Relaxed point defects in Ba2MgO2H2 (I4/mmm)

Each is one defect in a periodic cell, named by the atoms that it adds and removes. Nearby atoms may have rearranged, and its site needn't be the most stable one. Unless it was free, the lattice is the bulk crystal's, which may come from another functional.

K in place of one Ba atom (Ba17H18KMg9O18, charge +1), loosely relaxed in r2SCAN:
63
Lattice="-6.164 -6.164 -6.9617 -6.164 6.164 -6.9617 6.164 -6.164 -6.9617" pbc="T T T"
H -4.05 -4.065 -16.27
K -5.914 -6.011 -15.941
Ba -2.088 -6.193 -15.69
Ba -6.17 -2.088 -15.699
Ba -2.061 -2.069 -15.738
O -2.082 -8.255 -13.961
Mg -0.027 -8.253 -13.951
Mg -8.181 -4.115 -14.016
Mg -4.119 -4.127 -14.005
O -2.06 -4.111 -13.958
O -8.241 -2.08 -13.961
O -4.105 -2.069 -13.96
O -0.023 -10.309 -13.939
O -4.074 -6.164 -13.883
O -6.162 -4.108 -13.891
O -10.303 -0.04 -13.936
Mg -8.24 -0.041 -13.944
O -6.18 -0.02 -13.943
Mg -0.036 -0.047 -13.927
Ba -2.073 -2.082 -12.254
Ba -2.07 -6.199 -12.196
Ba -6.048 -6.107 -12.185
Ba -6.181 -2.081 -12.196
H 0.014 -8.252 -11.651
H -0.051 -0.064 -11.688
H -0.022 -4.126 -11.599
H -8.25 -0.015 -11.629
H -4.119 -0.035 -11.604
H -4.055 -4.068 -11.526
H -2.079 -6.184 -9.292
H 2.002 -6.165 -9.306
H -6.175 -2.079 -9.288
H 2.062 -2.106 -9.286
H -6.16 2 -9.302
H -2.102 2.057 -9.286
Ba -4.186 -0.013 -8.751
Ba -4.187 -4.201 -8.693
Ba -0.009 -4.139 -8.707
Ba 4.082 -4.13 -8.746
Ba -4.131 4.081 -8.738
H -1.162 -0.597 -7.243
O -0.164 -1.954 -7.061
O -2.006 -0.091 -7.083
Mg 2.032 -6.188 -7.009
O 4.075 -6.184 -6.995
O -2.09 -4.16 -6.992
O 1.979 -4.102 -6.99
O -4.111 -2.074 -7.026
Mg 1.99 -2.023 -7.049
O -6.174 -0.026 -6.984
O -4.087 1.949 -6.995
Mg -6.183 2.026 -6.999
O -6.177 4.063 -6.993
Mg -2.156 -2.22 -6.725
Ba -4.2 -4.21 -5.198
Ba 0.003 -4.16 -5.219
Ba 4.065 -4.108 -5.239
Ba -4.173 -0.009 -5.202
Ba -4.108 4.052 -5.245
H -2.131 -2.104 -4.744
H 1.973 -2.085 -4.669
H -2.074 1.948 -4.685
H -0.005 -0.024 -2.338

K in place of one Ba atom (Ba17H18KMg9O18, atomic moments summing to 0.2 μB), loosely relaxed in r2SCAN:
63
Lattice="-6.164 -6.164 -6.9617 -6.164 6.164 -6.9617 6.164 -6.164 -6.9617" pbc="T T T"
H -4.059 -4.074 -16.276
K -5.963 -6.079 -15.963
Ba -2.086 -6.191 -15.682
Ba -6.174 -2.089 -15.694
Ba -2.071 -2.08 -15.714
Mg -8.184 -4.112 -14.009
Mg -4.126 -4.137 -13.988
O -2.056 -4.119 -13.964
O -4.118 -2.07 -13.964
O -0.023 -10.301 -13.948
O -2.08 -8.253 -13.944
Mg -0.027 -8.253 -13.942
O -4.07 -6.171 -13.887
O -6.17 -4.112 -13.895
O -8.241 -2.08 -13.945
O -10.293 -0.041 -13.945
Mg -8.24 -0.042 -13.945
Mg -0.025 -0.036 -13.933
Ba -2.066 -6.181 -12.193
Ba -6.048 -6.115 -12.174
Ba -6.167 -2.08 -12.195
Ba -2.07 -2.078 -12.213
H -4.162 0.012 -11.655
H -0.01 -0.029 -11.748
H -0.018 -8.249 -11.621
H 0.025 -4.167 -11.649
H -4.11 -4.127 -11.603
H -8.252 -0.043 -11.61
H -2.076 -6.199 -9.296
H 2.001 -6.164 -9.313
H -6.191 -2.081 -9.292
H 2.074 -2.106 -9.293
H -6.158 2 -9.312
H -2.102 2.073 -9.287
Ba -4.142 -0.051 -8.779
Ba -4.155 -4.169 -8.735
Ba -0.045 -4.092 -8.738
Ba 4.08 -4.124 -8.731
Ba -4.118 4.08 -8.737
H -1.177 -0.557 -7.213
O -0.025 -6.185 -6.986
Mg 2.021 -6.176 -7.003
O 4.075 -6.178 -7.012
O -2.09 -4.175 -6.952
O 1.982 -4.095 -6.992
O -4.132 -2.079 -6.96
O -0.129 -1.961 -6.972
Mg 1.995 -2.027 -7.028
O -2.017 -0.071 -7.026
O -6.175 -0.036 -6.991
Mg -6.169 2.014 -7.002
O -4.077 1.953 -6.992
O -6.162 4.062 -7.008
Mg -2.15 -2.217 -6.819
Ba -4.184 -4.195 -5.208
Ba -0.008 -4.141 -5.228
Ba 4.066 -4.129 -5.241
Ba -4.171 -0.024 -5.212
Ba -4.124 4.058 -5.239
H -2.134 -2.098 -4.714
H -2.072 1.972 -4.666
H 2.007 -2.076 -4.64
H -0.007 -0.027 -2.341

K in place of one Ba atom (Ba17H18KMg9O18, charge +2, atomic moments summing to 0.9 μB), loosely relaxed in r2SCAN:
63
Lattice="-6.164 -6.164 -6.9617 -6.164 6.164 -6.9617 6.164 -6.164 -6.9617" pbc="T T T"
H -4.044 -4.072 -16.268
K -5.943 -6.029 -15.991
Ba -2.054 -6.178 -15.745
Ba -6.168 -2.074 -15.722
Ba -2.059 -2.07 -15.747
Mg -8.184 -4.131 -14.025
Mg -4.101 -4.112 -14.013
O -2.067 -4.138 -13.959
O -4.113 -2.074 -13.959
O -2.097 -0.032 -13.956
O -0.054 -10.296 -13.933
O -2.114 -8.202 -13.946
Mg -0.03 -8.241 -13.95
O -4.093 -6.156 -13.923
O -0.034 -6.188 -13.942
O -6.131 -4.155 -13.904
O -8.2 -2.1 -13.941
O -10.304 -0.049 -13.933
Mg -8.234 -0.045 -13.947
O -6.173 -0.026 -13.942
Mg -0.041 -0.047 -13.923
Ba -6.171 -2.069 -12.175
Ba -2.068 -2.074 -12.245
Ba -2.041 -6.178 -12.146
Ba -6.08 -6.135 -12.114
H -0.009 -8.229 -11.659
H -0.061 -0.069 -11.699
H -0.038 -4.134 -11.599
H -8.235 -0.015 -11.639
H -4.119 -0.04 -11.59
H -4.056 -4.097 -11.532
H -2.068 -6.191 -9.29
H 2.007 -6.164 -9.316
H -6.197 -2.069 -9.28
H 2.072 -2.092 -9.285
H -6.166 1.991 -9.31
H -2.087 2.054 -9.283
Ba -4.196 -4.208 -8.694
Ba -0.002 -4.142 -8.711
Ba 4.072 -4.134 -8.743
Ba -4.193 0.002 -8.749
Ba -4.122 4.073 -8.737
H -1.146 -0.579 -7.242
Mg 1.97 -2.038 -7.059
O -1.994 -0.09 -7.084
Mg 2.029 -6.187 -7.009
O -2.083 -4.157 -7.006
O 1.987 -4.103 -6.986
O -4.113 -2.07 -7.032
O -0.147 -1.94 -7.047
O -4.087 1.95 -6.987
Mg -6.181 2.022 -7.002
O -6.195 4.056 -6.997
Mg -2.151 -2.215 -6.73
Ba -4.193 -4.196 -5.197
Ba -0.004 -4.156 -5.216
Ba 4.052 -4.122 -5.225
Ba -4.176 -0.019 -5.204
Ba -4.109 4.051 -5.235
H -2.108 -2.076 -4.727
H 1.969 -2.046 -4.674
H -2.046 1.921 -4.691
H -0.019 -0.024 -2.331

K in place of one Ba atom (Ba47H48KMg24O48, charge -1), relaxed in r2SCAN:
168
Lattice="12.3279 -8.2186 0 4.1093 -4.1093 -13.9234 10.2733 10.2733 6.9617" pbc="T T T"
Mg 4.11 -4.109 -13.906
Ba 14.389 -10.279 -12.167
Ba 10.27 -6.165 -12.179
Ba 6.158 -2.06 -12.166
H 12.325 -8.216 -11.612
H 16.438 -8.218 -11.615
H 8.218 -4.107 -11.612
H 12.324 -4.113 -11.605
H 14.319 -10.209 -9.297
H 10.275 -6.161 -9.297
H 14.379 -6.155 -9.295
H 18.495 -6.154 -9.295
H 10.28 -2.051 -9.294
H 14.38 -2.057 -9.282
H 6.228 -1.99 -9.296
H 10.279 2.059 -9.291
Ba 16.437 -8.252 -8.709
Ba 12.329 -8.221 -8.718
Ba 8.184 -4.108 -8.708
Ba 12.321 -4.109 -8.717
Ba 16.436 -4.114 -8.718
Ba 20.549 -4.109 -8.716
Ba 8.218 0 -8.719
Ba 12.328 0.002 -8.716
Ba 16.439 0.003 -8.72
O 14.373 -8.214 -6.972
Mg 10.269 -6.163 -6.97
O 12.325 -6.157 -6.969
Mg 14.382 -6.167 -6.972
O 16.436 -6.161 -6.967
Mg 18.491 -6.167 -6.971
O 20.548 -6.157 -6.967
O 10.273 -4.107 -6.967
O 14.382 -4.109 -6.967
O 18.492 -4.11 -6.965
O 22.603 -4.108 -6.964
Mg 2.071 -2.071 -7.005
Mg 6.148 -2.07 -7.005
Mg 10.269 -2.054 -6.971
O 12.327 -2.053 -6.966
Mg 14.381 -2.056 -6.969
O 16.436 -2.056 -6.963
Mg 18.491 -2.056 -6.97
O 20.546 -2.056 -6.963
Mg 22.601 -2.054 -6.963
O 24.654 -2.054 -6.97
O 8.222 -2.041 -6.972
O 6.174 0.006 -6.973
O 10.279 0.003 -6.967
O 14.381 -0.002 -6.964
O 18.491 -0.002 -6.962
O 22.602 -0.001 -6.962
Mg 10.274 2.056 -6.959
O 12.328 2.057 -6.963
Mg 14.382 2.055 -6.965
O 16.436 2.054 -6.96
Mg 18.49 2.054 -6.966
O 14.382 4.108 -6.969
O 6.215 -4.109 -6.919
O 4.109 -2.002 -6.919
Ba 12.336 -8.229 -5.224
Ba 8.205 -4.109 -5.215
Ba 12.323 -4.112 -5.218
Ba 16.436 -4.114 -5.217
Ba 20.548 -4.112 -5.215
Ba 4.109 -0.012 -5.215
Ba 8.208 -0.009 -5.222
Ba 12.325 0.002 -5.215
Ba 16.437 0.002 -5.217
Ba 20.547 0 -5.217
Ba 12.334 4.116 -5.205
Ba 16.431 4.115 -5.208
H 22.601 -2.055 -4.652
H 10.272 2.054 -4.65
H 14.382 6.166 -4.721
H 10.279 -6.164 -4.638
H 14.377 -6.153 -4.639
H 18.496 -6.154 -4.639
H 14.382 -2.056 -4.642
H 18.491 -2.057 -4.642
H 6.196 -2.022 -4.599
H 10.282 -2.049 -4.639
H 18.496 2.049 -4.647
H 14.382 2.053 -4.649
H 12.325 -8.215 -2.329
H 8.221 -4.109 -2.309
H 12.327 -4.105 -2.329
H 16.437 -4.11 -2.33
H 4.113 0.004 -2.311
H 8.217 -0.003 -2.321
H 12.326 -0.009 -2.332
H 16.439 -0.01 -2.335
H 20.543 -0.004 -2.337
H 12.264 4.044 -2.333
H 16.5 4.045 -2.333
H 8.211 4.105 -2.332
Ba 10.274 -6.166 -1.751
Ba 6.161 -2.058 -1.758
Ba 10.27 -2.055 -1.754
Ba 14.383 -2.051 -1.754
Ba 18.498 -2.056 -1.754
Ba 6.164 2.052 -1.754
Ba 10.274 2.054 -1.759
Ba 18.491 2.056 -1.756
K 14.383 6.164 -1.833
Ba 14.38 -6.167 -1.75
Ba 22.636 -2.056 -1.747
Ba 14.382 2.087 -1.747
O 12.328 -6.16 -0.01
O 6.164 -4.111 -0.001
Mg 8.219 -4.11 -0.002
O 10.274 -4.109 -0.001
Mg 12.329 -4.108 0
O 14.383 -4.109 -0.003
Mg 16.438 -4.109 0.001
O 4.108 -2.055 0.001
O 8.218 -2.056 -0.001
O 12.328 -2.054 -0.006
O 16.437 -2.055 -0.006
O 20.547 -2.057 -0.005
O 2.057 0.002 -0.007
Mg 4.109 0 -0.003
O 6.163 -0.001 -0.002
Mg 8.218 -0.001 -0.004
O 10.271 -0.007 -0.004
Mg 12.329 0.002 -0.009
O 14.383 -0.004 -0.005
Mg 16.438 0.002 -0.01
O 18.494 -0.008 -0.007
Mg 20.55 -0.001 -0.008
O 22.598 0.008 -0.011
O 12.317 2.049 -0.011
O 16.447 2.049 -0.011
O 4.109 2.056 -0.001
O 8.212 2.052 -0.004
O 20.546 2.055 -0.007
O 6.164 4.108 -0.006
Mg 8.222 4.109 -0.009
O 10.269 4.096 -0.011
Mg 12.344 4.124 -0.044
O 14.382 4.056 0.043
Mg 16.421 4.125 -0.043
O 18.495 4.101 -0.011
O 12.277 6.163 0.042
Ba 14.383 6.163 1.631
Ba 10.274 -2.053 1.747
Ba 14.382 -2.052 1.746
Ba 18.497 -2.053 1.744
Ba 6.165 2.054 1.747
Ba 10.284 2.064 1.74
Ba 14.382 2.067 1.747
Ba 18.484 2.065 1.738
Ba 10.287 6.162 1.746
H 16.442 -4.104 2.31
H 12.324 -0.011 2.321
H 16.443 -0.011 2.322
H 20.54 0.001 2.323
H 8.209 4.103 2.322
H 12.295 4.075 2.363
H 16.47 4.076 2.364
H 12.296 8.251 2.362
H 18.49 2.053 4.642
H 14.383 6.162 4.647
H 14.382 2.051 4.654
H 10.27 6.159 4.652
Ba 20.55 0.003 5.211
Ba 16.436 4.111 5.204
Ba 12.328 8.218 5.208
